Relaxed structures from a DFT study of Sb on Si's site at the intrinsic stacking fault on (111) in Si (Fd-3m)

They can include metastable forms, forms that only their symmetry keeps from distorting, and reference structures, such as a clean host or a free molecule. Many lattices were held, and may come from another functional. Learned potentials proposed many of the starting structures, and made any amorphous part.

A periodic cell with the fault and a point defect at one site (1 Sb and 191 Si atoms), relaxed in r2SCAN:
192
Lattice="11.54 -6.6626 0 0 13.3252 0 0 0 25.1684" pbc="T T T"
Si 5.767 -3.329 2.329
Si 9.617 -3.331 2.331
Si 0 0 2.334
Si 3.847 0 2.332
Si 7.694 0 2.334
Si 1.924 3.331 2.331
Si 5.774 3.333 2.328
Si 9.617 3.331 2.33
Si 0 6.658 2.328
Si 3.847 6.662 2.334
Si 7.693 6.662 2.331
Si 1.924 9.993 2.331
Si 7.69 -4.44 3.107
Si 1.924 -1.111 3.116
Si 5.77 -1.11 3.117
Si 9.617 -1.111 3.116
Si 0 2.222 3.116
Si 3.851 2.223 3.107
Si 7.694 2.221 3.116
Si 1.924 5.551 3.117
Si 5.771 5.552 3.117
Si 9.616 5.551 3.116
Si 0 8.879 3.107
Si 3.846 8.884 3.117
Si 7.682 -4.435 5.459
Si 1.926 -1.112 5.471
Si 5.77 -1.11 5.472
Si 9.616 -1.111 5.472
Si 0 2.224 5.471
Si 3.857 2.227 5.459
Si 7.694 2.22 5.472
Si 1.924 5.552 5.472
Si 5.77 5.553 5.472
Si 9.614 5.551 5.471
Si 0 8.871 5.458
Si 3.846 8.883 5.472
Si 9.605 -5.546 6.232
Si 1.935 1.117 6.231
Si 0 11.091 6.232
Si 3.848 -2.222 6.256
Si 7.692 -2.22 6.254
Si 5.771 1.111 6.254
Si 9.617 1.109 6.254
Si 0 4.444 6.256
Si 3.848 4.442 6.254
Si 7.691 4.44 6.256
Si 1.923 7.771 6.254
Si 5.769 7.774 6.254
Si 9.582 -5.532 8.582
Si 3.85 -2.223 8.61
Si 7.689 -2.219 8.608
Si 1.957 1.13 8.581
Si 5.773 1.112 8.608
Si 9.616 1.105 8.608
Si 0 4.446 8.61
Si 3.851 4.444 8.608
Si 7.69 4.439 8.609
Si 1.924 7.768 8.608
Si 5.766 7.775 8.608
Si -0.001 11.065 8.582
Si 0 0 9.193
Si 5.771 -3.333 9.401
Si 9.615 -3.322 9.396
Si 3.854 -0.003 9.396
Si 7.693 -0.001 9.399
Si 1.925 3.34 9.396
Si 5.769 3.33 9.401
Si 9.61 3.324 9.395
Si 0 6.664 9.401
Si 3.847 6.662 9.399
Si 7.685 6.659 9.396
Si 1.929 9.988 9.396
Si 5.767 -3.33 11.773
Si 9.6 -3.283 11.766
Sb -0.001 0 11.769
Si 3.896 -0.01 11.767
Si 7.694 0 11.769
Si 5.773 3.331 11.773
Si 9.584 3.293 11.765
Si 1.94 3.379 11.767
Si 0 6.66 11.773
Si 3.847 6.662 11.769
Si 7.644 6.652 11.766
Si 1.956 9.955 11.766
Si 9.446 -5.454 12.628
Si 3.848 -2.223 12.577
Si 7.674 -2.204 12.571
Si 5.794 1.117 12.571
Si 9.612 1.086 12.571
Si 2.093 1.208 12.627
Si 0 4.445 12.576
Si 7.691 4.44 12.576
Si 3.866 4.458 12.571
Si 1.929 7.748 12.571
Si 5.746 7.78 12.571
Si 0 10.908 12.628
Si 3.847 -2.222 14.948
Si 7.689 -2.218 14.942
Si 5.775 1.111 14.942
Si 9.616 1.104 14.942
Si 0 4.442 14.947
Si 3.852 4.445 14.942
Si 7.693 4.441 14.947
Si 1.925 7.767 14.942
Si 5.765 7.774 14.943
Si 9.595 -5.54 14.981
Si 1.945 1.123 14.981
Si 0 11.079 14.981
Si 5.77 -3.332 15.732
Si 9.613 -3.316 15.742
Si 0 0 15.708
Si 3.862 -0.005 15.743
Si 7.694 -0.001 15.733
Si 1.928 3.347 15.742
Si 5.77 3.33 15.731
Si 9.605 3.319 15.742
Si 0 6.663 15.731
Si 3.847 6.662 15.733
Si 7.678 6.657 15.742
Si 1.935 9.982 15.742
Si 5.771 -3.332 18.086
Si 9.616 -3.327 18.093
Si 0.002 0 18.071
Si 3.853 -0.002 18.093
Si 7.694 -0.001 18.086
Si 1.926 3.336 18.093
Si 5.771 3.331 18.086
Si 9.614 3.327 18.092
Si 0.001 6.662 18.086
Si 3.848 6.662 18.086
Si 7.689 6.661 18.093
Si 1.928 9.99 18.093
Si 7.693 -4.442 18.87
Si 1.924 -1.111 18.862
Si 5.775 -1.113 18.873
Si 9.617 -1.107 18.872
Si 0.001 2.22 18.862
Si 3.849 2.221 18.87
Si 7.691 2.218 18.872
Si 5.767 5.55 18.872
Si 1.924 5.556 18.872
Si 9.618 5.552 18.861
Si 0.001 8.882 18.869
Si 3.851 8.881 18.873
Si 7.694 -4.442 21.224
Si 1.923 -1.11 21.218
Si 5.772 -1.111 21.226
Si 9.618 -1.11 21.226
Si 0.002 2.218 21.218
Si 3.848 2.221 21.224
Si 7.693 2.22 21.225
Si 1.924 5.553 21.226
Si 5.77 5.551 21.226
Si 9.62 5.553 21.218
Si 0.001 8.883 21.224
Si 3.849 8.882 21.226
Si 9.619 -5.553 22.005
Si 3.847 -2.221 22.004
Si 7.695 -2.222 22.009
Si 1.924 1.11 22.006
Si 5.771 1.11 22.009
Si 9.618 1.111 22.008
Si 0.001 4.439 22.003
Si 3.848 4.441 22.009
Si 7.696 4.443 22.003
Si 1.924 7.773 22.009
Si 5.772 7.772 22.009
Si 0.001 11.105 22.005
Si 9.618 -5.553 24.361
Si 3.846 -2.22 24.359
Si 7.694 -2.221 24.363
Si 1.924 1.11 24.361
Si 5.771 1.11 24.363
Si 9.617 1.11 24.362
Si 0.001 4.439 24.358
Si 3.847 4.441 24.363
Si 7.696 4.443 24.358
Si 1.924 7.773 24.363
Si 5.771 7.773 24.363
Si 0.001 11.105 24.36
Si 5.769 -3.33 25.143
Si 9.618 -3.332 25.145
Si 0.001 -0.001 25.147
Si 3.847 -0.001 25.145
Si 7.694 0 25.147
Si 1.924 3.33 25.145
Si 5.773 3.333 25.142
Si 9.618 3.332 25.144
Si 0.001 6.66 25.142
Si 3.847 6.662 25.147
Si 7.695 6.662 25.145
Si 1.924 9.994 25.145

A periodic cell with the fault and a point defect at one site (1 Sb and 191 Si atoms), relaxed in r2SCAN:
192
Lattice="11.54 -6.6626 0 0 13.3252 0 0 0 25.1684" pbc="T T T"
Si 5.765 -3.328 2.325
Si 9.617 -3.331 2.33
Si 0 0 2.334
Si 3.848 0 2.33
Si 7.694 0 2.332
Si 1.924 3.332 2.33
Si 5.776 3.334 2.324
Si 9.616 3.33 2.33
Si 0 6.656 2.324
Si 3.847 6.663 2.332
Si 7.693 6.662 2.331
Si 1.924 9.993 2.33
Si 7.687 -4.438 3.102
Si 1.924 -1.111 3.114
Si 5.77 -1.11 3.114
Si 9.617 -1.111 3.115
Si 0.001 2.221 3.115
Si 3.854 2.224 3.101
Si 7.694 2.22 3.114
Si 1.924 5.552 3.114
Si 5.77 5.552 3.115
Si 9.617 5.552 3.115
Si 0.001 8.876 3.101
Si 3.846 8.883 3.115
Si 7.675 -4.432 5.452
Si 1.933 -1.116 5.472
Si 5.772 -1.109 5.469
Si 9.614 -1.11 5.47
Si 0 2.232 5.472
Si 3.865 2.231 5.452
Si 7.694 2.218 5.469
Si 9.608 5.547 5.472
Si 1.926 5.553 5.469
Si 5.769 5.553 5.47
Si 0 8.863 5.452
Si 3.847 8.881 5.47
Si 9.601 -5.543 6.213
Si 1.94 1.12 6.213
Si 0 11.085 6.213
Si 3.854 -2.225 6.254
Si 7.692 -2.219 6.254
Si 5.773 1.11 6.254
Si 9.615 1.108 6.254
Si 3.848 4.444 6.254
Si 7.687 4.437 6.255
Si 0 4.45 6.255
Si 1.925 7.771 6.254
Si 5.768 7.772 6.254
Si 9.447 -5.455 8.55
Si 2.092 1.208 8.55
Si 0 10.91 8.55
Si 3.85 -2.223 8.607
Si 7.674 -2.206 8.609
Si 5.793 1.118 8.608
Si 9.613 1.086 8.608
Si 0 4.446 8.607
Si 7.69 4.439 8.607
Si 3.866 4.457 8.608
Si 1.928 7.749 8.608
Si 5.748 7.781 8.609
Si 5.768 -3.331 9.406
Si 9.601 -3.284 9.412
Sb 0 0 9.402
Si 3.895 -0.01 9.411
Si 7.694 0 9.406
Si 5.772 3.331 9.406
Si 9.584 3.294 9.412
Si 1.94 3.379 9.411
Si 0 6.661 9.406
Si 3.847 6.662 9.406
Si 7.645 6.653 9.412
Si 1.956 9.956 9.412
Si 5.772 -3.333 11.777
Si 9.615 -3.322 11.782
Si 3.855 -0.003 11.781
Si 7.693 0 11.776
Si 1.925 3.34 11.782
Si 5.769 3.33 11.777
Si 9.61 3.325 11.782
Si 0 6.665 11.776
Si 3.847 6.662 11.776
Si 7.685 6.659 11.782
Si 1.93 9.988 11.782
Si 0 0 11.973
Si 9.583 -5.533 12.595
Si 3.851 -2.223 12.57
Si 7.689 -2.218 12.571
Si 1.957 1.13 12.595
Si 5.775 1.111 12.57
Si 9.615 1.105 12.57
Si 0 4.447 12.57
Si 3.851 4.445 12.57
Si 7.689 4.439 12.571
Si 1.925 7.768 12.571
Si 5.765 7.774 12.571
Si 0 11.066 12.595
Si 3.847 -2.221 14.942
Si 7.691 -2.219 14.942
Si 5.773 1.111 14.942
Si 9.617 1.108 14.942
Si 0 4.442 14.942
Si 3.85 4.443 14.942
Si 7.693 4.442 14.943
Si 1.924 7.77 14.942
Si 5.768 7.774 14.943
Si 9.607 -5.546 14.964
Si 1.934 1.116 14.964
Si 0 11.093 14.964
Si 5.77 -3.331 15.73
Si 9.615 -3.323 15.735
Si 0 0 15.726
Si 3.855 -0.002 15.735
Si 7.694 0 15.729
Si 1.926 3.339 15.735
Si 5.77 3.331 15.729
Si 9.611 3.326 15.735
Si 0 6.663 15.729
Si 3.847 6.662 15.729
Si 7.686 6.66 15.735
Si 1.929 9.988 15.735
Si 5.771 -3.332 18.084
Si 9.616 -3.329 18.087
Si 0.001 0 18.081
Si 3.85 -0.001 18.087
Si 7.694 0 18.083
Si 1.925 3.334 18.087
Si 5.771 3.331 18.084
Si 9.615 3.329 18.087
Si 0 6.663 18.084
Si 3.847 6.663 18.083
Si 7.691 6.662 18.088
Si 1.926 9.992 18.087
Si 7.694 -4.442 18.867
Si 1.924 -1.111 18.864
Si 5.773 -1.112 18.868
Si 9.617 -1.108 18.868
Si 0.001 2.221 18.864
Si 3.848 2.221 18.866
Si 7.692 2.219 18.868
Si 1.924 5.554 18.868
Si 5.769 5.551 18.868
Si 9.617 5.552 18.865
Si 0 8.883 18.867
Si 3.849 8.882 18.868
Si 7.694 -4.442 21.223
Si 1.924 -1.11 21.219
Si 5.772 -1.111 21.223
Si 9.617 -1.109 21.223
Si 0.001 2.22 21.219
Si 3.847 2.221 21.222
Si 7.693 2.22 21.223
Si 1.924 5.553 21.222
Si 5.77 5.552 21.223
Si 9.618 5.552 21.219
Si 0.001 8.884 21.222
Si 3.849 8.883 21.223
Si 9.618 -5.553 22.005
Si 3.847 -2.221 22.003
Si 7.695 -2.221 22.007
Si 1.923 1.11 22.004
Si 5.77 1.11 22.006
Si 9.617 1.111 22.006
Si 0.001 4.441 22.003
Si 3.846 4.441 22.006
Si 7.695 4.442 22.003
Si 1.924 7.774 22.006
Si 5.771 7.772 22.007
Si 0.001 11.105 22.005
Si 9.618 -5.553 24.36
Si 3.846 -2.221 24.357
Si 7.695 -2.221 24.361
Si 1.924 1.11 24.36
Si 5.77 1.11 24.361
Si 9.617 1.111 24.361
Si 0.001 4.44 24.357
Si 3.847 4.442 24.361
Si 7.695 4.442 24.357
Si 1.924 7.773 24.361
Si 5.771 7.772 24.362
Si 0.001 11.105 24.36
Si 5.768 -3.33 25.14
Si 9.619 -3.332 25.144
Si 0.001 0 25.146
Si 3.846 -0.001 25.143
Si 7.694 0 25.145
Si 1.923 3.331 25.143
Si 5.773 3.332 25.14
Si 9.617 3.332 25.143
Si 0.001 6.66 25.14
Si 3.847 6.663 25.145
Si 7.695 6.662 25.144
Si 1.924 9.995 25.143

A periodic cell with the fault and a point defect at one site (1 Sb and 191 Si atoms), relaxed in r2SCAN:
192
Lattice="11.54 -6.6626 0 0 13.3252 0 0 0 25.1684" pbc="T T T"
Si 5.77 -3.332 2.33
Si 9.606 -3.325 2.316
Si 3.85 -0.002 2.33
Si 7.694 0.001 2.33
Si 1.923 3.335 2.329
Si 5.781 3.338 2.317
Si 9.617 3.331 2.33
Si 0 6.663 2.33
Si 3.848 6.663 2.331
Si 7.693 6.663 2.33
Si 11.537 6.661 2.329
Si 1.924 9.981 2.317
Si 7.693 -4.441 3.114
Si 11.528 -4.435 3.091
Si 5.773 -1.112 3.115
Si 9.616 -1.109 3.114
Si 3.859 2.228 3.091
Si 7.695 2.221 3.114
Si 1.924 5.555 3.114
Si 5.771 5.553 3.114
Si 9.614 5.551 3.114
Si 0 8.883 3.114
Si 3.847 8.883 3.114
Si 1.923 12.201 3.091
Si 11.506 -4.422 5.442
Si 3.881 2.241 5.441
Si 1.924 12.175 5.442
Si 7.691 -4.441 5.469
Si 5.777 -1.114 5.47
Si 9.615 -1.108 5.469
Si 7.696 2.222 5.47
Si 9.61 5.549 5.47
Si 1.924 5.56 5.47
Si 5.772 5.554 5.47
Si -0.001 8.881 5.469
Si 3.848 8.881 5.47
Si 1.923 1.11 6.051
Si 3.856 -2.224 6.254
Si 7.698 -2.223 6.259
Si 5.777 1.104 6.254
Si 9.617 1.111 6.256
Si 7.689 4.439 6.259
Si 11.531 4.439 6.253
Si 0.002 4.452 6.253
Si 3.845 4.451 6.254
Si 1.924 7.779 6.259
Si 5.77 7.773 6.256
Si 9.609 7.767 6.253
Si 7.694 -2.221 8.613
Si 11.507 -2.185 8.607
Sb 1.923 1.11 8.614
Si 5.818 1.121 8.608
Si 9.617 1.111 8.609
Si 7.693 4.442 8.613
Si 11.526 4.395 8.607
Si 3.88 4.478 8.608
Si 1.924 7.773 8.613
Si 5.771 7.773 8.609
Si 9.569 7.785 8.607
Si 3.861 11.058 8.608
Si 9.612 -3.329 9.414
Si 7.716 -0.006 9.408
Si 11.535 0.023 9.408
Si 5.774 3.334 9.415
Si 9.6 3.316 9.409
Si 3.853 6.685 9.409
Si 7.672 6.656 9.409
Si 1.923 9.989 9.414
Si 5.787 9.978 9.408
Si 4.015 -0.098 9.47
Si 1.923 3.526 9.47
Si 11.371 6.565 9.47
Si 9.615 -3.33 11.784
Si 3.868 -0.013 11.821
Si 7.698 0 11.779
Si 11.538 0.005 11.779
Si 5.771 3.332 11.785
Si 9.614 3.329 11.78
Si 1.923 3.356 11.821
Si 3.848 6.667 11.78
Si 7.689 6.662 11.78
Si 11.519 6.651 11.821
Si 1.923 9.992 11.784
Si 5.773 9.99 11.779
Si 7.691 -2.22 12.571
Si 11.527 -2.21 12.583
Si 1.923 1.111 12.55
Si 5.785 1.116 12.583
Si 9.616 1.111 12.572
Si 7.695 4.443 12.571
Si 11.538 4.426 12.583
Si 3.859 4.452 12.583
Si 1.923 7.771 12.571
Si 5.77 7.773 12.572
Si 9.602 7.779 12.583
Si 3.85 11.088 12.583
Si 7.693 -2.22 14.943
Si 1.924 1.111 14.931
Si 9.617 1.111 14.942
Si 7.694 4.442 14.943
Si 1.923 7.772 14.943
Si 5.77 7.773 14.943
Si 9.612 -5.549 14.951
Si 11.535 -2.217 14.951
Si 5.775 1.113 14.952
Si 3.852 4.445 14.952
Si 0 11.099 14.951
Si 3.847 11.099 14.951
Si 5.773 -3.333 15.732
Si 9.614 -3.329 15.735
Si 0 0 15.724
Si 3.847 0 15.723
Si 7.697 -0.001 15.732
Si 1.923 3.331 15.723
Si 5.774 3.333 15.735
Si 9.614 3.33 15.732
Si -0.001 6.666 15.732
Si 3.847 6.666 15.732
Si 7.691 6.662 15.732
Si 1.923 9.99 15.735
Si 5.772 -3.332 18.085
Si 9.616 -3.331 18.087
Si 0.002 0.001 18.079
Si 3.846 0.001 18.078
Si 7.695 -0.001 18.084
Si 1.924 3.33 18.078
Si 5.771 3.332 18.087
Si 9.616 3.331 18.084
Si 0.001 6.664 18.085
Si 3.847 6.664 18.085
Si 7.692 6.662 18.084
Si 1.924 9.993 18.087
Si 7.694 -4.442 18.867
Si 1.924 -1.109 18.865
Si 5.769 -1.109 18.862
Si 9.618 -1.11 18.867
Si 0.002 2.221 18.865
Si 3.846 2.221 18.865
Si 7.694 2.22 18.868
Si 1.924 5.551 18.862
Si 5.77 5.553 18.868
Si 9.618 5.553 18.862
Si 0 8.884 18.867
Si 3.848 8.884 18.868
Si 7.693 -4.442 21.221
Si 1.924 -1.109 21.22
Si 5.769 -1.109 21.217
Si 9.618 -1.11 21.221
Si 0.001 2.221 21.22
Si 3.846 2.221 21.22
Si 7.694 2.22 21.222
Si 1.924 5.551 21.217
Si 5.77 5.553 21.222
Si 9.618 5.553 21.216
Si 0 8.884 21.221
Si 3.848 8.884 21.222
Si 9.618 -5.552 22.003
Si 3.847 -2.22 22.004
Si 7.692 -2.22 22
Si 1.924 1.111 22.006
Si 5.77 1.11 22.004
Si 9.617 1.111 22.006
Si 0.001 4.442 22.003
Si 3.846 4.442 22.004
Si 7.695 4.443 22
Si 1.924 7.771 22
Si 5.77 7.773 22.006
Si 0 11.105 22.003
Si 9.616 -5.552 24.357
Si 3.848 -2.221 24.358
Si 7.69 -2.219 24.354
Si 1.923 1.111 24.362
Si 5.771 1.11 24.358
Si 9.617 1.111 24.36
Si 0 4.443 24.358
Si 3.847 4.443 24.358
Si 7.697 4.444 24.354
Si 1.924 7.769 24.354
Si 5.77 7.773 24.36
Si 0 11.104 24.358
Si 11.539 -6.663 25.143
Si 5.77 -3.331 25.143
Si 9.613 -3.329 25.133
Si 3.848 0 25.143
Si 7.693 0 25.143
Si 1.924 3.333 25.143
Si 5.774 3.334 25.134
Si 9.617 3.332 25.143
Si 0 6.663 25.143
Si 3.847 6.663 25.143
Si 7.694 6.663 25.143
Si 1.924 9.989 25.133

A periodic cell with the fault and a point defect at one site (1 Sb and 191 Si atoms), relaxed in r2SCAN:
192
Lattice="11.54 -6.6626 0 0 13.3252 0 0 0 25.1684" pbc="T T T"
Si 9.599 -3.321 2.31
Si 3.855 -0.004 2.329
Si 7.696 0.002 2.328
Si 11.538 0.001 2.328
Si 1.923 3.342 2.329
Si 5.788 3.343 2.31
Si 9.617 3.329 2.328
Si 3.849 6.665 2.329
Si 7.691 6.664 2.329
Si 11.531 6.657 2.329
Si 1.923 9.973 2.31
Si 5.77 9.992 2.329
Si 7.691 -4.442 3.114
Si 11.524 -4.432 3.071
Si 5.777 -1.114 3.114
Si 9.616 -1.108 3.114
Si 3.863 2.231 3.071
Si 7.695 2.221 3.114
Si 11.539 2.219 3.114
Si 9.61 5.548 3.115
Si 1.924 5.561 3.114
Si 5.771 5.555 3.114
Si 3.849 8.883 3.114
Si 1.923 12.196 3.071
Si 11.372 -4.344 5.408
Si 4.015 2.319 5.407
Si 1.924 12.021 5.408
Si 5.774 -1.112 5.468
Si 9.599 -1.096 5.47
Si 7.715 2.229 5.47
Si 11.536 2.199 5.47
Si 9.612 5.55 5.469
Si 1.923 5.558 5.468
Si 5.788 5.567 5.47
Si 3.851 8.861 5.47
Si 7.672 8.892 5.47
Si 7.693 -2.22 6.263
Si 11.526 -2.174 6.269
Sb 1.923 1.111 6.256
Si 5.817 1.101 6.269
Si 9.617 1.111 6.262
Si 7.694 4.442 6.263
Si 11.508 4.407 6.269
Si 3.861 4.488 6.269
Si 1.924 7.773 6.263
Si 5.771 7.774 6.263
Si 9.569 7.763 6.269
Si 3.88 11.069 6.269
Si 9.609 -5.545 8.623
Si 7.69 -2.218 8.617
Si 11.531 -2.217 8.623
Si 5.778 1.118 8.623
Si 9.617 1.111 8.616
Si 3.857 4.446 8.623
Si 7.697 4.445 8.617
Si 1.923 7.769 8.617
Si 5.77 7.774 8.616
Si 0.002 11.095 8.623
Si 3.845 11.095 8.623
Si 1.923 1.111 8.815
Si 5.773 -3.334 9.408
Si 9.611 -3.328 9.411
Si 3.881 -0.019 9.435
Si 7.697 0 9.407
Si 11.538 0.004 9.407
Si 5.776 3.335 9.411
Si 9.615 3.329 9.407
Si 1.924 3.371 9.435
Si 11.506 6.643 9.434
Si 3.848 6.667 9.407
Si 7.69 6.663 9.408
Si 1.924 9.987 9.411
Si 5.773 -3.332 11.779
Si 9.618 -3.331 11.782
Si 3.858 -0.006 11.802
Si 7.696 -0.001 11.779
Si 1.924 3.344 11.802
Si 5.77 3.332 11.782
Si 9.615 3.331 11.779
Si 0 6.666 11.778
Si 3.847 6.666 11.779
Si 7.691 6.662 11.779
Si 11.53 6.657 11.802
Si 1.924 9.995 11.782
Si 7.694 -2.221 12.569
Si 11.535 -2.214 12.576
Si 1.924 1.111 12.566
Si 5.779 1.113 12.575
Si 9.617 1.111 12.567
Si 3.853 4.448 12.575
Si 7.693 4.442 12.57
Si 11.538 4.434 12.576
Si 1.924 7.774 12.569
Si 5.77 7.774 12.568
Si 9.609 7.776 12.576
Si 3.85 11.097 12.576
Si 9.614 -5.55 14.946
Si 7.693 -2.221 14.941
Si 11.538 -2.218 14.945
Si 1.924 1.111 14.938
Si 5.773 1.112 14.945
Si 9.617 1.111 14.939
Si 3.849 4.444 14.945
Si 7.693 4.442 14.941
Si 1.924 7.774 14.941
Si 5.77 7.773 14.939
Si 0 11.102 14.946
Si 3.847 11.102 14.946
Si 5.772 -3.332 15.729
Si 9.616 -3.33 15.731
Si 0 0.001 15.725
Si 3.847 0 15.725
Si 7.695 0 15.728
Si 1.923 3.332 15.725
Si 5.771 3.332 15.731
Si 9.615 3.331 15.728
Si 0 6.665 15.729
Si 3.847 6.665 15.728
Si 7.692 6.662 15.729
Si 1.923 9.993 15.731
Si 5.771 -3.332 18.082
Si 9.616 -3.331 18.084
Si 0 0.001 18.079
Si 3.846 0 18.078
Si 7.694 0 18.081
Si 1.923 3.331 18.078
Si 5.77 3.332 18.084
Si 9.616 3.331 18.081
Si 0 6.664 18.082
Si 3.847 6.664 18.082
Si 7.692 6.662 18.082
Si 1.923 9.994 18.084
Si 7.693 -4.442 18.866
Si 1.923 -1.109 18.863
Si 5.769 -1.11 18.861
Si 9.617 -1.11 18.865
Si 0.001 2.221 18.864
Si 3.846 2.221 18.863
Si 7.693 2.22 18.865
Si 1.923 5.552 18.861
Si 5.769 5.553 18.865
Si 9.617 5.553 18.861
Si -0.001 8.885 18.865
Si 3.847 8.884 18.866
Si 7.693 -4.442 21.22
Si 1.923 -1.11 21.219
Si 5.769 -1.11 21.215
Si 9.617 -1.11 21.22
Si 0 2.221 21.219
Si 3.846 2.221 21.218
Si 7.693 2.221 21.22
Si 1.923 5.551 21.215
Si 5.77 5.553 21.22
Si 9.618 5.553 21.215
Si 0 8.884 21.22
Si 3.847 8.884 21.22
Si 9.617 -5.553 22.002
Si 3.847 -2.219 22.002
Si 7.691 -2.219 21.998
Si 1.923 1.111 22.004
Si 5.769 1.11 22.002
Si 9.617 1.111 22.004
Si 0.001 4.442 22.002
Si 3.846 4.442 22.002
Si 7.696 4.443 21.998
Si 1.923 7.77 21.998
Si 5.77 7.773 22.005
Si 0 11.106 22.002
Si 9.615 -5.552 24.357
Si 3.848 -2.222 24.357
Si 7.688 -2.217 24.351
Si 1.923 1.111 24.36
Si 5.771 1.111 24.356
Si 9.617 1.111 24.359
Si 0 4.443 24.357
Si 3.847 4.443 24.356
Si 7.699 4.445 24.351
Si 1.923 7.766 24.351
Si 5.77 7.773 24.359
Si -0.001 11.103 24.357
Si 5.77 -3.331 25.142
Si 9.61 -3.327 25.128
Si -0.001 0 25.141
Si 3.847 0 25.141
Si 7.693 0.001 25.142
Si 1.924 3.332 25.141
Si 5.777 3.336 25.128
Si 9.617 3.331 25.142
Si 0 6.662 25.142
Si 3.847 6.663 25.142
Si 7.694 6.663 25.142
Si 1.924 9.986 25.128
